Relaxed structures from a DFT study of the reaction GeCl4(g) + H* → GeCl3* + HCl(g) (exchange with a surface group; the two bonds swap partners) at a surface Si atom on H-covered Si(001)-2×1

They can include metastable forms and reference structures, such as a clean host or a free molecule. Learned potentials proposed many of the starting structures, and made any amorphous part.

A slab (Cl4GeH48Si112), relaxed in r2SCAN+rVV10 with the first 64 atoms held:
165
Lattice="15.3748 0 0 0 15.3748 0 0 0 27.5" pbc="T T F"
H 1.922 0.789 6
H 5.766 0.789 6
H 9.609 0.789 6
H 13.453 0.789 6
H 1.922 3.055 6
H 5.766 3.055 6
H 9.609 3.055 6
H 13.453 3.055 6
H 1.922 4.633 6
H 5.766 4.633 6
H 9.609 4.633 6
H 13.453 4.633 6
H 1.922 6.899 6
H 5.766 6.899 6
H 9.609 6.899 6
H 13.453 6.899 6
H 1.922 8.476 6
H 5.766 8.476 6
H 9.609 8.476 6
H 13.453 8.476 6
H 1.922 10.742 6
H 5.766 10.742 6
H 9.609 10.742 6
H 13.453 10.742 6
H 1.922 12.32 6
H 5.766 12.32 6
H 9.609 12.32 6
H 13.453 12.32 6
H 1.922 14.586 6
H 5.766 14.586 6
H 9.609 14.586 6
H 13.453 14.586 6
Si 1.922 1.922 6.968
Si 5.766 1.922 6.968
Si 9.609 1.922 6.968
Si 13.453 1.922 6.968
Si 1.922 5.766 6.968
Si 5.766 5.766 6.968
Si 9.609 5.766 6.968
Si 13.453 5.766 6.968
Si 1.922 9.609 6.968
Si 5.766 9.609 6.968
Si 9.609 9.609 6.968
Si 13.453 9.609 6.968
Si 1.922 13.453 6.968
Si 5.766 13.453 6.968
Si 9.609 13.453 6.968
Si 13.453 13.453 6.968
Si 0 1.922 8.327
Si 3.844 1.922 8.327
Si 7.687 1.922 8.327
Si 11.531 1.922 8.327
Si 0 5.766 8.327
Si 3.844 5.766 8.327
Si 7.687 5.766 8.327
Si 11.531 5.766 8.327
Si 0 9.609 8.327
Si 3.844 9.609 8.327
Si 7.687 9.609 8.327
Si 11.531 9.609 8.327
Si 0 13.453 8.327
Si 3.844 13.453 8.327
Si 7.687 13.453 8.327
Si 11.531 13.453 8.327
Si 3.877 0 9.684
Si 7.654 0 9.684
Si 11.564 0 9.683
Si 15.342 0 9.683
Si 3.878 3.844 9.685
Si 7.653 3.844 9.685
Si 11.562 3.843 9.682
Si 15.344 3.843 9.682
Si 3.878 7.687 9.686
Si 7.653 7.687 9.686
Si 11.562 7.687 9.684
Si 15.344 7.687 9.684
Si 3.878 11.531 9.685
Si 7.653 11.531 9.685
Si 11.562 11.532 9.682
Si 15.344 11.532 9.682
Si 1.922 0 10.957
Si 9.61 0 10.957
Si 1.923 3.844 10.958
Si 9.608 3.843 10.957
Si 1.924 7.687 10.961
Si 9.607 7.687 10.961
Si 1.923 11.531 10.958
Si 9.608 11.531 10.957
Si 5.766 0 11.127
Si 13.453 0 11.123
Si 5.765 3.847 11.131
Si 13.453 3.839 11.118
Si 5.765 7.687 11.132
Si 13.453 7.687 11.121
Si 5.765 11.528 11.131
Si 13.453 11.535 11.118
Si 1.922 1.922 12.273
Si 9.61 1.921 12.272
Si 1.924 5.764 12.276
Si 9.607 5.763 12.275
Si 1.924 9.611 12.276
Si 9.607 9.611 12.275
Si 1.922 13.453 12.273
Si 9.61 13.453 12.273
Si 5.766 1.922 12.529
Si 13.453 1.921 12.524
Si 5.765 5.768 12.54
Si 13.453 5.76 12.514
Si 5.765 9.607 12.54
Si 13.453 9.615 12.514
Si 5.766 13.452 12.529
Si 13.453 13.454 12.524
Si 0.108 1.921 13.765
Si 3.733 1.922 13.767
Si 7.799 1.922 13.767
Si 11.424 1.921 13.765
Si 0.102 5.76 13.757
Si 3.731 5.767 13.782
Si 7.799 5.764 13.779
Si 11.429 5.76 13.757
Si 0.102 9.615 13.757
Si 3.731 9.608 13.781
Si 7.799 9.611 13.778
Si 11.429 9.615 13.757
Si 0.108 13.454 13.765
Si 3.733 13.453 13.767
Si 7.799 13.453 13.767
Si 11.424 13.454 13.765
Si 0.716 0 14.986
Si 3.124 0 14.987
Si 8.407 0 14.987
Si 10.816 0 14.985
Si 0.71 3.843 14.985
Si 3.118 3.839 14.991
Si 8.414 3.839 14.991
Si 10.821 3.843 14.984
Si 0.687 7.687 14.97
Si 3.087 7.688 14.986
Si 8.442 7.687 14.976
Si 10.842 7.687 14.971
Si 0.711 11.531 14.985
Si 3.119 11.535 14.991
Si 8.413 11.536 14.991
Si 10.821 11.532 14.985
H 0.179 0 16.379
H 3.659 0 16.381
H 7.873 0 16.381
H 11.352 0 16.379
H 0.172 3.844 16.377
H 3.645 3.825 16.387
H 7.888 3.824 16.388
H 11.359 3.845 16.377
H 0.153 7.687 16.364
H 3.555 7.689 16.399
H 7.971 7.687 16.388
H 11.371 7.688 16.367
H 0.172 11.53 16.378
H 3.646 11.55 16.387
H 7.887 11.549 16.388
H 11.359 11.531 16.377
Cl 5.75 5.936 17.467
Cl 5.752 9.434 17.477
Ge 5.987 7.681 18.645
Cl 7.914 7.677 19.517
Cl 4.516 7.677 20.166

A slab (Cl4GeH48Si112), relaxed in r2SCAN+rVV10 with the first 64 atoms held:
165
Lattice="15.3748 0 0 0 15.3748 0 0 0 27.5" pbc="T T F"
H 1.922 0.789 6
H 5.766 0.789 6
H 9.609 0.789 6
H 13.453 0.789 6
H 1.922 3.055 6
H 5.766 3.055 6
H 9.609 3.055 6
H 13.453 3.055 6
H 1.922 4.633 6
H 5.766 4.633 6
H 9.609 4.633 6
H 13.453 4.633 6
H 1.922 6.899 6
H 5.766 6.899 6
H 9.609 6.899 6
H 13.453 6.899 6
H 1.922 8.476 6
H 5.766 8.476 6
H 9.609 8.476 6
H 13.453 8.476 6
H 1.922 10.742 6
H 5.766 10.742 6
H 9.609 10.742 6
H 13.453 10.742 6
H 1.922 12.32 6
H 5.766 12.32 6
H 9.609 12.32 6
H 13.453 12.32 6
H 1.922 14.586 6
H 5.766 14.586 6
H 9.609 14.586 6
H 13.453 14.586 6
Si 1.922 1.922 6.968
Si 5.766 1.922 6.968
Si 9.609 1.922 6.968
Si 13.453 1.922 6.968
Si 1.922 5.766 6.968
Si 5.766 5.766 6.968
Si 9.609 5.766 6.968
Si 13.453 5.766 6.968
Si 1.922 9.609 6.968
Si 5.766 9.609 6.968
Si 9.609 9.609 6.968
Si 13.453 9.609 6.968
Si 1.922 13.453 6.968
Si 5.766 13.453 6.968
Si 9.609 13.453 6.968
Si 13.453 13.453 6.968
Si 0 1.922 8.327
Si 3.844 1.922 8.327
Si 7.687 1.922 8.327
Si 11.531 1.922 8.327
Si 0 5.766 8.327
Si 3.844 5.766 8.327
Si 7.687 5.766 8.327
Si 11.531 5.766 8.327
Si 0 9.609 8.327
Si 3.844 9.609 8.327
Si 7.687 9.609 8.327
Si 11.531 9.609 8.327
Si 0 13.453 8.327
Si 3.844 13.453 8.327
Si 7.687 13.453 8.327
Si 11.531 13.453 8.327
Si 3.876 0 9.684
Si 7.655 0 9.684
Si 11.564 0 9.684
Si 15.341 0 9.685
Si 3.876 3.843 9.684
Si 7.654 3.843 9.683
Si 11.565 3.843 9.683
Si 15.342 3.844 9.684
Si 3.876 7.687 9.684
Si 7.655 7.688 9.684
Si 11.564 7.687 9.684
Si 15.341 7.687 9.685
Si 3.876 11.531 9.684
Si 7.654 11.531 9.684
Si 11.565 11.531 9.683
Si 15.342 11.531 9.684
Si 1.922 0 10.958
Si 9.61 0 10.959
Si 1.922 3.844 10.959
Si 9.609 3.842 10.956
Si 1.922 7.687 10.959
Si 9.609 7.688 10.958
Si 1.922 11.531 10.959
Si 9.61 11.532 10.956
Si 5.765 0 11.125
Si 13.452 0 11.127
Si 5.765 3.843 11.125
Si 13.453 3.843 11.126
Si 5.765 7.687 11.125
Si 13.452 7.687 11.127
Si 5.765 11.531 11.125
Si 13.453 11.531 11.126
Si 1.921 1.922 12.274
Si 9.61 1.922 12.274
Si 1.922 5.766 12.275
Si 9.609 5.763 12.271
Si 1.922 9.609 12.275
Si 9.61 9.612 12.272
Si 1.922 13.453 12.274
Si 9.61 13.453 12.274
Si 5.765 1.922 12.527
Si 13.452 1.922 12.529
Si 5.765 5.765 12.526
Si 13.453 5.765 12.528
Si 5.765 9.61 12.526
Si 13.452 9.61 12.529
Si 5.765 13.453 12.527
Si 13.452 13.452 12.529
Si 0.109 1.922 13.768
Si 3.734 1.922 13.767
Si 7.796 1.922 13.766
Si 11.42 1.923 13.77
Si 0.109 5.766 13.769
Si 3.735 5.765 13.768
Si 7.797 5.763 13.762
Si 11.42 5.765 13.765
Si 0.11 9.609 13.769
Si 3.735 9.609 13.768
Si 7.796 9.612 13.762
Si 11.42 9.61 13.768
Si 0.109 13.453 13.768
Si 3.734 13.453 13.768
Si 7.796 13.453 13.766
Si 11.42 13.452 13.77
Si 0.718 0 14.988
Si 3.126 0 14.987
Si 8.403 0 14.986
Si 10.811 0 14.988
Si 0.718 3.844 14.988
Si 3.126 3.843 14.987
Si 8.4 3.844 14.988
Si 10.81 3.846 14.99
Si 0.719 7.687 14.989
Si 3.128 7.687 14.989
Si 8.405 7.688 14.973
Si 10.817 7.686 14.985
Si 0.718 11.531 14.988
Si 3.127 11.531 14.988
Si 8.4 11.531 14.988
Si 10.809 11.53 14.991
H 7.831 7.686 16.348
H 0.183 -0.001 16.382
H 3.662 0 16.381
H 7.867 -0.001 16.379
H 11.345 0 16.383
H 0.183 3.843 16.382
H 3.662 3.843 16.381
H 7.858 3.838 16.379
H 11.345 3.847 16.384
H 0.183 7.688 16.383
H 3.665 7.687 16.382
H 11.375 7.682 16.367
H 0.183 11.531 16.382
H 3.662 11.532 16.382
H 7.856 11.538 16.378
H 11.346 11.533 16.385
Cl 9.622 9.488 18.336
Cl 9.54 6.012 18.416
Cl 6.678 7.838 19.112
Ge 8.786 7.79 19.288
Cl 9.312 7.82 21.336

A slab (Cl3GeH47Si112), relaxed in r2SCAN+rVV10 with the first 64 atoms held:
163
Lattice="15.3748 0 0 0 15.3748 0 0 0 27.5" pbc="T T F"
H 1.922 0.789 6
H 5.766 0.789 6
H 9.609 0.789 6
H 13.453 0.789 6
H 1.922 3.055 6
H 5.766 3.055 6
H 9.609 3.055 6
H 13.453 3.055 6
H 1.922 4.633 6
H 5.766 4.633 6
H 9.609 4.633 6
H 13.453 4.633 6
H 1.922 6.899 6
H 5.766 6.899 6
H 9.609 6.899 6
H 13.453 6.899 6
H 1.922 8.476 6
H 5.766 8.476 6
H 9.609 8.476 6
H 13.453 8.476 6
H 1.922 10.742 6
H 5.766 10.742 6
H 9.609 10.742 6
H 13.453 10.742 6
H 1.922 12.32 6
H 5.766 12.32 6
H 9.609 12.32 6
H 13.453 12.32 6
H 1.922 14.586 6
H 5.766 14.586 6
H 9.609 14.586 6
H 13.453 14.586 6
Si 1.922 1.922 6.968
Si 5.766 1.922 6.968
Si 9.609 1.922 6.968
Si 13.453 1.922 6.968
Si 1.922 5.766 6.968
Si 5.766 5.766 6.968
Si 9.609 5.766 6.968
Si 13.453 5.766 6.968
Si 1.922 9.609 6.968
Si 5.766 9.609 6.968
Si 9.609 9.609 6.968
Si 13.453 9.609 6.968
Si 1.922 13.453 6.968
Si 5.766 13.453 6.968
Si 9.609 13.453 6.968
Si 13.453 13.453 6.968
Si 0 1.922 8.327
Si 3.844 1.922 8.327
Si 7.687 1.922 8.327
Si 11.531 1.922 8.327
Si 0 5.766 8.327
Si 3.844 5.766 8.327
Si 7.687 5.766 8.327
Si 11.531 5.766 8.327
Si 0 9.609 8.327
Si 3.844 9.609 8.327
Si 7.687 9.609 8.327
Si 11.531 9.609 8.327
Si 0 13.453 8.327
Si 3.844 13.453 8.327
Si 7.687 13.453 8.327
Si 11.531 13.453 8.327
Si 3.877 0 9.684
Si 7.654 0 9.685
Si 11.566 0 9.682
Si 15.344 0 9.683
Si 3.874 3.843 9.684
Si 7.651 3.844 9.685
Si 11.562 3.844 9.684
Si 15.341 3.843 9.682
Si 3.875 7.687 9.686
Si 7.652 7.688 9.686
Si 11.563 7.686 9.685
Si 15.344 7.688 9.684
Si 3.876 11.531 9.684
Si 7.653 11.53 9.685
Si 11.569 11.532 9.68
Si 15.346 11.53 9.685
Si 9.614 11.54 10.95
Si 9.612 0.002 10.954
Si 1.92 3.84 10.957
Si 9.606 3.844 10.959
Si 1.922 7.688 10.963
Si 9.607 7.689 10.96
Si 1.925 11.527 10.963
Si 1.923 15.373 10.959
Si 13.455 0.001 11.123
Si 5.762 3.842 11.127
Si 13.451 3.84 11.122
Si 5.764 7.69 11.13
Si 13.453 7.687 11.123
Si 5.762 11.531 11.129
Si 13.456 11.534 11.122
Si 5.765 15.373 11.128
Si 1.922 1.92 12.274
Si 9.611 1.922 12.272
Si 1.916 5.761 12.271
Si 9.603 5.767 12.279
Si 1.931 9.607 12.284
Si 9.621 9.619 12.264
Si 1.925 13.451 12.275
Si 9.614 13.457 12.271
Si 5.763 1.92 12.53
Si 13.455 1.921 12.526
Si 5.748 5.766 12.529
Si 13.452 5.761 12.52
Si 5.752 9.61 12.536
Si 13.459 9.611 12.52
Si 5.765 13.452 12.532
Si 13.458 13.455 12.524
Si 7.8 9.648 13.745
Si 0.11 1.919 13.767
Si 3.732 1.92 13.771
Si 7.799 1.918 13.762
Si 11.424 1.921 13.765
Si 7.778 5.738 13.773
Si 0.102 5.759 13.763
Si 3.72 5.762 13.773
Si 11.423 5.757 13.763
Si 0.108 9.61 13.765
Si 3.731 9.6 13.8
Si 11.431 9.621 13.761
Si 3.734 13.448 13.773
Si 0.111 13.451 13.767
Si 7.803 13.455 13.763
Si 11.429 13.457 13.762
Si 8.443 7.699 14.891
Si 8.408 0 14.986
Si 10.817 0 14.986
Si 0.714 3.841 14.988
Si 3.122 3.84 14.993
Si 8.409 3.827 15.001
Si 10.817 3.839 14.99
Si 0.697 7.681 14.98
Si 3.1 7.671 15.003
Si 10.847 7.69 14.978
Si 0.713 11.53 14.989
Si 3.121 11.532 15.002
Si 8.425 11.546 14.996
Si 10.829 11.538 14.989
Si 0.717 15.372 14.988
Si 3.126 15.372 14.99
H 3.66 -0.001 16.383
H 7.871 0 16.378
H 11.354 0.001 16.379
H 0.173 3.841 16.379
H 3.659 3.845 16.386
H 7.874 3.809 16.391
H 11.357 3.844 16.381
H 3.59 7.628 16.406
H 0.153 7.68 16.37
H 11.331 7.685 16.388
H 0.17 11.531 16.379
H 3.644 11.55 16.399
H 11.37 11.535 16.379
H 7.9 11.556 16.389
H 0.179 15.372 16.38
Ge 7.536 7.976 17.08
Cl 5.873 9.37 17.055
Cl 6.75 6.202 18.02
Cl 8.951 8.841 18.458
